Relaxed point defects in YSc3S6 (Ia-3)

Each is one defect in a periodic cell, named by the atoms that it adds and removes. Nearby atoms may have rearranged, and its site needn't be the most stable one. Unless it was free, the lattice is the bulk crystal's, which may come from another functional.

Mg in place of one Sc atom (MgS48Sc23Y8, charge +1), relaxed in r2SCAN:
80
Lattice="0 0 -12.1615 0 12.1615 0 12.1615 0 0" pbc="T T T"
Sc 9.164 0.576 -12.157
Sc 11.997 8.949 -11.675
Sc 6.109 3.075 -11.597
S 10.362 10.739 -10.958
S 4.246 1.434 -10.93
S 7.995 4.699 -10.893
S 1.853 7.536 -10.897
S 10.897 1.931 -10.815
S 1.249 4.191 -10.784
S 7.307 7.99 -10.783
S 4.821 10.271 -10.789
S 7.479 1.24 -10.261
S 4.698 4.854 -10.274
S 10.722 7.251 -10.275
S 1.619 11.455 -9.891
Y 3.072 3.059 -9.154
Sc 5.534 -0.001 -9.12
Y 9.139 3.009 -9.104
Sc 0.568 6.08 -9.122
Sc 6.67 6.079 -9.123
Y 3.067 9.104 -9.083
Y 9.138 9.147 -9.141
Mg 11.396 12.154 -9.122
S 1.621 0.72 -8.327
S 10.726 4.902 -7.971
S 4.697 7.309 -7.966
S 7.48 10.918 -7.985
S 4.827 1.888 -7.451
S 7.31 4.169 -7.463
S 1.246 7.966 -7.458
S 7.993 7.458 -7.354
S 10.897 10.225 -7.43
S 10.359 1.415 -7.287
S 1.854 4.625 -7.342
S 4.248 10.728 -7.311
Sc 12 3.203 -6.572
Sc 6.109 9.083 -6.647
Sc 9.052 5.514 -6.075
Sc 3.023 6.663 -6.06
Sc 9.163 11.582 -6.088
Sc 3.18 0.46 -6.037
Sc 6.09 3.032 -5.5
Sc 12.13 9.125 -5.497
S 1.281 1.835 -4.922
S 4.181 4.715 -4.877
S 7.992 1.38 -4.837
S 10.239 7.448 -4.837
S 1.918 10.746 -4.77
S 10.863 4.187 -4.659
S 4.779 8.01 -4.674
S 7.322 10.277 -4.724
S 7.426 4.834 -4.165
S 1.348 7.32 -4.166
S 4.712 1.255 -4.148
S 10.794 10.903 -4.143
Y 2.981 3.073 -3.131
Y 9.07 9.122 -3.081
Sc 0.593 0 -3.04
Sc 6.687 -0.001 -3.042
Y 9.069 3.037 -3.004
Sc 5.459 6.082 -3.041
Sc 11.556 6.077 -3.043
Y 2.979 9.089 -2.948
S 10.793 1.26 -1.94
S 1.349 4.843 -1.913
S 7.425 7.327 -1.919
S 4.711 10.909 -1.93
S 7.322 1.882 -1.358
S 4.78 4.154 -1.405
S 10.862 7.969 -1.427
S 1.917 1.414 -1.312
S 10.24 4.711 -1.248
S 4.18 7.449 -1.2
S 1.282 10.328 -1.154
S 7.995 10.778 -1.246
Sc 12.129 3.033 -0.584
Sc 6.088 9.131 -0.581
Sc 3.024 5.498 -0.021
Sc 9.048 6.643 -0.009
Sc 3.178 11.701 -0.041

Mg in place of one Sc atom (MgS48Sc23Y8, atomic moments summing to 0.7 μB), loosely relaxed in r2SCAN:
80
Lattice="0 0 -12.1615 0 12.1615 0 12.1615 0 0" pbc="T T T"
Sc 9.145 0.58 -12.15
Sc 3.04 5.494 -12.151
Sc 9.132 6.67 -12.151
Sc 3.029 11.566 -12.15
Sc 6.088 3.041 -11.568
Sc 0.001 9.142 -11.577
S 4.18 1.379 -10.919
S 7.997 4.701 -10.903
S 1.914 7.453 -10.914
S 10.258 10.772 -10.943
S 10.914 1.918 -10.811
S 1.249 4.175 -10.78
S 7.333 7.985 -10.783
S 4.856 10.26 -10.784
S 7.463 1.241 -10.256
S 1.4 10.911 -10.286
S 4.706 4.818 -10.239
S 10.796 7.337 -10.249
Mg 11.623 12.135 -9.161
Sc 5.499 0.005 -9.127
Y 3.017 3.019 -9.116
Y 9.149 3.015 -9.12
Sc 0.593 6.084 -9.122
Sc 6.671 6.083 -9.121
Y 3.039 9.139 -9.135
Y 9.14 9.152 -9.135
S 10.792 4.832 -7.987
S 4.708 7.334 -7.992
S 7.458 10.925 -7.979
S 1.359 1.241 -7.948
S 4.842 1.915 -7.464
S 7.34 4.166 -7.46
S 1.253 7.998 -7.466
S 10.922 10.246 -7.433
S 10.287 1.375 -7.268
S 1.918 4.718 -7.33
S 7.996 7.459 -7.341
S 4.183 10.793 -7.321
Sc 6.09 9.112 -6.673
Sc 0.017 3.064 -6.645
Sc 3.023 0.597 -6.087
Sc 9.126 5.5 -6.087
Sc 3.041 6.681 -6.086
Sc 9.139 11.562 -6.08
Sc 6.077 3.06 -5.499
Sc 12.148 9.13 -5.502
S 7.986 1.384 -4.856
S 4.175 4.71 -4.825
S 10.255 7.456 -4.825
S 1.903 10.791 -4.849
S 1.25 1.918 -4.68
S 10.915 4.184 -4.697
S 4.841 7.989 -4.707
S 7.329 10.252 -4.703
S 4.717 1.245 -4.182
S 7.458 4.841 -4.18
S 1.38 7.331 -4.181
S 10.786 10.924 -4.157
Sc 0.598 0.005 -3.031
Y 3.054 3.042 -3.023
Y 9.119 3.048 -3.035
Sc 5.494 6.085 -3.036
Sc 11.584 6.088 -3.031
Y 3.045 9.124 -3.048
Y 9.121 9.115 -3.031
Sc 6.671 12.15 -3.037
S 10.788 1.245 -1.924
S 1.383 4.834 -1.9
S 7.46 7.319 -1.9
S 4.709 10.916 -1.907
S 7.332 1.897 -1.378
S 4.846 4.183 -1.365
S 10.921 7.983 -1.374
S 1.25 10.254 -1.396
S 1.909 1.378 -1.236
S 10.256 4.709 -1.248
S 4.174 7.463 -1.247
S 7.987 10.781 -1.249
Sc 12.149 3.032 -0.575
Sc 6.087 9.12 -0.587

Mg in place of one Sc atom (MgS96Sc47Y16, charge -1), relaxed in r2SCAN:
160
Lattice="-12.1615 -12.1615 0 -12.1615 0 -12.1615 0 -12.1615 -12.1615" pbc="T T T"
S -14.071 -13.537 -23.074
S -16.994 -16.339 -22.945
S -19.617 -19.493 -22.414
Y -21.281 -21.283 -21.283
Sc -17.65 -18.25 -21.275
Y -15.203 -15.207 -21.282
Sc -12.754 -12.162 -21.282
S -19.619 -16.99 -20.157
S -16.867 -13.412 -20.153
S -10.788 -10.913 -20.152
S -19.49 -22.416 -19.615
S -16.993 -20.155 -19.616
S -13.411 -14.07 -19.619
S -22.417 -19.618 -19.492
S -16.334 -16.867 -19.487
S -14.07 -10.788 -19.492
Sc -18.249 -15.202 -18.838
Sc -12.163 -9.118 -18.835
Sc -15.2 -18.84 -18.247
Sc -21.283 -17.649 -18.247
Sc -15.206 -12.755 -18.242
Sc -9.12 -11.571 -18.243
Sc -12.163 -15.207 -17.652
Sc -18.239 -21.283 -17.648
S -16.345 -22.948 -16.982
S -20.153 -19.618 -16.993
S -14.071 -16.869 -16.996
S -10.256 -13.537 -17.001
S -16.337 -10.787 -16.999
S -13.413 -20.148 -16.86
S -19.492 -16.334 -16.867
S -16.999 -14.069 -16.871
S -10.913 -10.252 -16.872
S -13.412 -7.987 -16.873
S -16.868 -19.489 -16.331
S -22.949 -16.997 -16.341
S -10.786 -16.996 -16.335
S -13.538 -13.414 -16.341
S -7.462 -10.913 -16.332
Y -15.205 -21.284 -15.201
Sc -18.836 -18.243 -15.201
Sc -12.756 -18.243 -15.202
Y -21.292 -15.205 -15.205
Y -15.205 -15.2 -15.201
Y -9.117 -15.199 -15.208
Sc -17.656 -12.159 -15.202
Sc -11.57 -12.161 -15.203
Sc -5.495 -12.165 -15.2
Y -15.208 -9.118 -15.206
Y -9.13 -9.119 -15.197
Sc -12.749 -6.081 -15.202
S -13.537 -23.071 -14.062
S -10.786 -19.489 -14.067
S -16.868 -16.996 -14.071
S -19.624 -13.41 -14.07
S -7.457 -13.415 -14.068
S -13.539 -10.915 -14.099
S -10.788 -7.326 -14.062
S -10.92 -14.074 -13.557
S -13.412 -16.338 -13.543
S -23.075 -14.071 -13.53
S -16.991 -10.255 -13.537
S -4.836 -10.254 -13.531
S -7.331 -7.99 -13.535
S -13.411 -4.175 -13.53
S -14.072 -19.617 -13.405
S -20.152 -16.868 -13.411
S -7.992 -16.867 -13.412
S -16.347 -13.536 -13.421
S -4.176 -13.536 -13.405
S -10.258 -10.79 -13.41
S -14.079 -7.451 -13.421
Sc -12.163 -21.279 -12.75
Sc -18.24 -15.203 -12.754
Sc -6.085 -15.201 -12.749
Sc -12.185 -9.137 -12.743
Sc -9.124 -18.831 -12.156
Sc -15.2 -17.645 -12.157
Sc -21.282 -12.753 -12.16
Sc -3.044 -11.57 -12.16
Sc -9.122 -6.674 -12.153
Sc -15.205 -5.499 -12.156
Sc -9.144 -12.761 -12.144
Sc -15.173 -11.575 -12.15
Sc -12.172 -15.174 -11.571
Sc -18.23 -9.123 -11.568
Sc -6.087 -9.121 -11.564
Sc -12.163 -3.044 -11.568
S -10.255 -16.87 -10.917
S -14.068 -13.541 -10.931
S -20.148 -10.787 -10.912
S -7.988 -10.787 -10.912
S -16.332 -7.46 -10.899
S -4.173 -7.455 -10.914
S -10.254 -4.704 -10.912
S -10.915 -20.154 -10.784
S -16.992 -16.33 -10.787
S -19.491 -14.069 -10.787
S -7.319 -14.07 -10.784
S -1.249 -10.254 -10.784
S -13.421 -10.225 -10.823
S -10.91 -7.984 -10.784
S -13.536 -16.992 -10.254
S -10.776 -13.408 -10.276
S -16.87 -10.92 -10.257
S -13.536 -4.835 -10.251
S -10.788 -1.249 -10.251
S -4.705 -10.912 -10.25
S -7.458 -7.334 -10.246
Sc -11.571 -18.232 -9.124
Y -15.179 -15.166 -9.128
Y -9.138 -15.186 -9.132
Sc -18.828 -12.162 -9.12
Mg -12.73 -12.165 -9.12
Sc -6.675 -12.162 -9.121
Y -15.179 -9.159 -9.112
Y -9.139 -9.139 -9.109
Y -3.042 -9.117 -9.12
Sc -11.571 -6.091 -9.116
Sc -5.489 -6.074 -9.127
Y -9.119 -3.04 -9.12
S -16.87 -13.404 -7.984
S -10.776 -10.915 -7.965
S -13.536 -7.332 -7.987
S -1.376 -7.327 -7.99
S -7.455 -4.831 -7.988
S -10.909 -16.34 -7.457
S -7.318 -10.254 -7.457
S -4.834 -7.985 -7.458
S -10.913 -4.17 -7.456
S -13.422 -14.098 -7.418
S -7.989 -13.537 -7.327
S -14.067 -10.784 -7.31
S -10.256 -7.453 -7.325
S -4.17 -4.701 -7.34
S -7.988 -1.376 -7.327
Sc -12.173 -9.151 -6.67
Sc -6.069 -3.039 -6.672
Sc -15.173 -12.748 -6.09
Sc -9.144 -11.562 -6.098
Sc -3.044 -6.663 -6.087
Sc -9.123 -5.493 -6.083
Sc -12.185 -15.187 -5.498
Sc -6.085 -9.123 -5.493
S -10.259 -13.533 -4.83
S -7.992 -7.458 -4.83
S -1.916 -4.712 -4.82
S -10.92 -10.25 -4.684
S -7.326 -4.178 -4.709
S -4.83 -1.907 -4.704
S -7.456 -10.91 -4.173
S -4.711 -7.325 -4.179
S -13.54 -13.409 -4.142
Sc -11.57 -12.163 -3.038
Y -9.117 -9.125 -3.033
Sc -6.674 -6.082 -3.039
Y -3.046 -3.044 -3.035
S -4.711 -4.837 -1.9
S -7.327 -7.985 -1.37
S -10.255 -10.786 -1.238
